Relaxed point defects in Ba6Sr21O26 (I4mm)

Each is one defect in a periodic cell, named by the atoms that it adds and removes. Nearby atoms may have rearranged, and its site needn't be the most stable one. Unless it was free, the lattice is the bulk crystal's, which may come from another functional.

One Ba vacancy (Ba11O52Sr42, net moment 2 μB), relaxed in r2SCAN:
105
Lattice="-11.1809 0 0 0 -11.1809 0 -11.1809 -11.1809 15.7993" pbc="T T T"
O -7.509 -7.509 0.002
O -3.672 -7.509 0.002
Ba -5.59 -5.59 0.008
O -7.509 -3.672 0.002
O -3.672 -3.672 0.002
O -7.476 -11.181 0.107
O -3.705 -11.181 0.107
Sr -5.59 -9.326 0.071
Sr -9.246 -9.246 0.136
Sr -1.934 -9.246 0.136
O -11.181 -7.476 0.107
Sr -9.326 -5.59 0.071
Sr -1.855 -5.59 0.071
O -11.181 -3.705 0.107
Sr -9.246 -1.934 0.136
Sr -5.59 -1.855 0.071
Sr -1.934 -1.934 0.136
Sr -7.56 -11.181 2.628
Sr -3.621 -11.181 2.628
O -5.59 -9.298 2.55
O -9.134 -9.134 2.626
O -2.047 -9.134 2.626
Sr -11.181 -7.56 2.628
O -9.298 -5.59 2.55
O -1.883 -5.59 2.55
Sr -11.181 -3.621 2.628
O -9.134 -2.047 2.626
O -2.047 -2.047 2.626
O -5.59 -1.883 2.55
Sr -7.438 -7.438 2.654
Sr -3.742 -7.438 2.654
O -5.59 -5.59 2.736
Sr -7.438 -3.742 2.654
Sr -3.742 -3.742 2.654
Sr -12.963 -12.963 5.143
Sr -9.399 -12.963 5.143
Sr -12.963 -9.399 5.143
Sr -9.399 -9.399 5.143
Ba -5.59 -13.033 5.241
Ba -5.59 -9.329 5.241
Ba -13.033 -5.59 5.241
Ba -9.329 -5.59 5.241
Sr -5.59 -5.59 5.187
O -11.181 -14.751 5.283
O -14.751 -11.181 5.283
O -7.611 -11.181 5.283
O -11.181 -7.611 5.283
O -7.415 -7.415 5.322
O -3.765 -7.415 5.322
O -7.415 -3.765 5.322
O -3.765 -3.765 5.322
O -11.181 -11.181 5.419
Sr -11.181 -14.89 7.907
Sr -14.797 -14.797 7.893
Sr -7.565 -14.797 7.893
O -13.1 -13.1 7.947
O -9.262 -13.1 7.947
Sr -14.89 -11.181 7.907
Ba -11.181 -11.181 7.931
Sr -7.472 -11.181 7.907
O -13.1 -9.262 7.947
O -9.262 -9.262 7.947
Sr -14.797 -7.565 7.893
Sr -7.565 -7.565 7.893
Sr -11.181 -7.472 7.907
O -13.058 -16.771 7.991
O -9.304 -16.771 7.991
O -16.771 -13.058 7.991
O -16.771 -9.304 7.991
Sr -13.043 -16.771 10.51
Sr -9.319 -16.771 10.51
O -14.853 -14.853 10.522
O -11.181 -14.9 10.451
O -7.509 -14.853 10.522
Sr -13.054 -13.054 10.541
Sr -9.308 -13.054 10.541
Sr -16.771 -13.043 10.51
O -14.9 -11.181 10.451
O -7.462 -11.181 10.451
Sr -16.771 -9.319 10.51
Sr -13.054 -9.308 10.541
Sr -9.308 -9.308 10.541
O -14.853 -7.509 10.522
O -11.181 -7.462 10.451
O -7.509 -7.509 10.522
Ba -16.771 -16.771 10.62
O -11.181 -11.181 10.672
Sr -11.181 -11.181 13.083
O -16.771 -20.349 13.177
Sr -18.646 -18.646 13.188
Sr -14.897 -18.646 13.188
Ba -11.181 -18.637 13.201
O -20.349 -16.771 13.177
O -16.771 -16.771 13.153
O -13.194 -16.771 13.177
Sr -18.646 -14.897 13.188
Sr -14.897 -14.897 13.188
Ba -11.181 -14.906 13.201
O -16.771 -13.194 13.177
O -13.031 -13.031 13.184
O -9.33 -13.031 13.184
Ba -18.637 -11.181 13.201
Ba -14.906 -11.181 13.201
O -13.031 -9.33 13.184
O -9.33 -9.33 13.184
